Relaxed structures: V(110) on Sr-ended SrHfO3(101) (orthorhombic perovskite structure)

The metal film is strained to fit the substrate, and the learned potential PET-MAD placed it. DFT then relaxed the substrate's upper half and the film's two nearest planes, with the rest of the film rigid.

The substrate's slab alone (24 Hf, 72 O and 24 Sr atoms), relaxed in r2SCAN+rVV10:
120
Lattice="0 8.1393 0 -16.3127 0 0 0 0 30.3958" pbc="T T F"
O -14.279 2.038 5.5
O -6.122 2.038 5.5
O -10.022 6.107 5.634
O -1.865 6.107 5.634
O -12.189 4.129 5.71
O -4.033 4.129 5.71
O -12.189 8.087 5.711
O -4.033 8.087 5.711
Hf -14.206 0.064 5.914
Hf -6.05 0.064 5.914
Hf -14.206 4.012 5.914
Hf -6.05 4.012 5.914
Hf -10.172 4.103 5.939
Hf -2.015 4.103 5.939
Hf -10.172 8.111 5.94
Hf -2.015 8.111 5.94
O -16.268 0.047 6.132
O -8.111 0.047 6.132
O -10.167 2.037 6.119
O -2.011 2.037 6.119
O -16.268 4.029 6.132
O -8.111 4.029 6.132
O -14.287 6.108 6.062
O -6.13 6.108 6.062
Sr -12.261 6.106 7.646
Sr -4.105 6.106 7.646
Sr -16.299 6.106 7.68
Sr -8.143 6.106 7.68
O -14 0.319 7.849
O -5.844 0.319 7.849
Sr -16.205 2.038 7.774
Sr -8.049 2.038 7.774
O -13.999 3.756 7.849
O -5.843 3.756 7.849
Sr -12.064 2.037 7.861
Sr -3.907 2.037 7.861
O -10.411 4.36 7.866
O -2.255 4.36 7.866
O -10.41 7.851 7.866
O -2.254 7.851 7.866
O -9.921 2.035 9.518
O -1.764 2.035 9.518
O -13.878 6.105 9.631
O -5.722 6.105 9.631
O -16.262 4.385 9.659
O -8.105 4.385 9.659
O -16.262 7.824 9.66
O -8.106 7.824 9.66
Hf -14.231 0.005 9.916
Hf -10.134 0.008 9.923
Hf -6.075 0.005 9.916
Hf -1.977 0.008 9.923
Hf -14.231 4.066 9.915
Hf -10.134 4.063 9.923
Hf -6.074 4.066 9.915
Hf -1.978 4.063 9.923
O -14.573 2.035 10.115
O -6.416 2.035 10.115
O -12.185 0.301 10.154
O -4.029 0.301 10.154
O -12.185 3.768 10.154
O -4.029 3.768 10.154
O -10.372 6.104 10.237
O -2.215 6.104 10.237
Sr -12.3 6.105 11.825
Sr -8.174 6.105 11.783
Sr -4.144 6.105 11.825
Sr -0.018 6.105 11.783
O -9.904 0.316 11.934
O -1.747 0.316 11.934
O -9.904 3.755 11.934
O -1.747 3.755 11.934
O -14.447 4.372 11.94
O -6.29 4.372 11.94
O -14.447 7.838 11.941
O -6.291 7.838 11.941
Sr -12.066 2.035 11.977
Sr -3.909 2.035 11.977
Sr -16.172 2.035 12.051
Sr -8.016 2.035 12.051
O -13.914 2.035 13.694
O -5.757 2.035 13.694
O -9.741 6.105 13.735
O -1.584 6.105 13.735
O -12.177 4.447 13.787
O -4.02 4.447 13.787
O -12.176 7.763 13.787
O -4.02 7.763 13.787
Hf -10.142 0.013 14.013
Hf -1.986 0.013 14.013
Hf -14.213 4.091 14.028
Hf -10.142 4.058 14.013
Hf -6.056 4.091 14.028
Hf -1.986 4.058 14.013
Hf -14.213 8.119 14.028
Hf -6.056 8.119 14.028
O -16.25 0.373 14.178
O -8.094 0.373 14.178
O -10.564 2.035 14.175
O -2.408 2.035 14.175
O -16.25 3.698 14.178
O -8.094 3.698 14.178
O -14.524 6.105 14.372
O -6.368 6.105 14.372
Sr -12.159 6.105 15.809
Sr -8.392 6.105 15.838
Sr -4.003 6.105 15.809
Sr -0.236 6.105 15.838
Sr -12.252 2.036 15.936
Sr -4.096 2.036 15.936
O -14.031 0.348 16.026
O -5.875 0.348 16.026
Sr -15.943 2.035 15.951
Sr -7.787 2.035 15.951
O -14.032 3.724 16.026
O -5.875 3.724 16.026
O -10.268 4.402 16.007
O -2.112 4.402 16.007
O -10.268 7.808 16.007
O -2.112 7.808 16.007

The strained film alone (84 V atoms), relaxed in r2SCAN+rVV10:
84
Lattice="0 8.1393 0 -16.3127 0 0 0 0 30.3958" pbc="T T F"
V -8.705 0.198 18.393
V -15.696 0.586 18.393
V -6.375 0.974 18.393
V -13.366 1.361 18.393
V -4.044 1.749 18.393
V -11.036 2.136 18.393
V -1.714 2.524 18.393
V -8.705 2.912 18.393
V -15.696 3.299 18.393
V -6.375 3.687 18.393
V -13.366 4.074 18.393
V -4.044 4.462 18.393
V -11.036 4.849 18.393
V -1.714 5.237 18.393
V -8.705 5.625 18.393
V -15.696 6.012 18.393
V -6.375 6.4 18.393
V -13.366 6.787 18.393
V -4.044 7.175 18.393
V -11.036 7.562 18.393
V -1.714 7.95 18.393
V -5.209 0.003 20.381
V -12.2 0.39 20.381
V -2.879 0.778 20.381
V -9.87 1.166 20.381
V -0.548 1.553 20.381
V -7.54 1.941 20.381
V -14.531 2.328 20.381
V -5.209 2.716 20.381
V -12.2 3.103 20.381
V -2.879 3.491 20.381
V -9.87 3.879 20.381
V -0.548 4.266 20.381
V -7.54 4.654 20.381
V -14.531 5.041 20.381
V -5.209 5.429 20.381
V -12.2 5.816 20.381
V -2.879 6.204 20.381
V -9.87 6.592 20.381
V -0.548 6.979 20.381
V -7.54 7.367 20.381
V -14.531 7.754 20.381
V -8.704 0.196 22.479
V -15.695 0.583 22.479
V -6.374 0.971 22.479
V -13.365 1.359 22.479
V -4.043 1.746 22.479
V -11.035 2.134 22.479
V -1.713 2.521 22.479
V -8.704 2.909 22.479
V -15.695 3.297 22.479
V -6.374 3.684 22.479
V -13.365 4.072 22.479
V -4.043 4.459 22.479
V -11.035 4.847 22.479
V -1.713 5.234 22.479
V -8.704 5.622 22.479
V -15.695 6.01 22.479
V -6.374 6.397 22.479
V -13.365 6.785 22.479
V -4.043 7.172 22.479
V -11.035 7.56 22.479
V -1.713 7.948 22.479
V -5.209 0.002 24.583
V -12.2 0.39 24.583
V -2.878 0.777 24.583
V -9.869 1.165 24.583
V -0.548 1.552 24.583
V -7.539 1.94 24.583
V -14.53 2.328 24.583
V -5.209 2.715 24.583
V -12.2 3.103 24.583
V -2.878 3.49 24.583
V -9.869 3.878 24.583
V -0.548 4.266 24.583
V -7.539 4.653 24.583
V -14.53 5.041 24.583
V -5.209 5.428 24.583
V -12.2 5.816 24.583
V -2.878 6.203 24.583
V -9.869 6.591 24.583
V -0.548 6.979 24.583
V -7.539 7.366 24.583
V -14.53 7.754 24.583
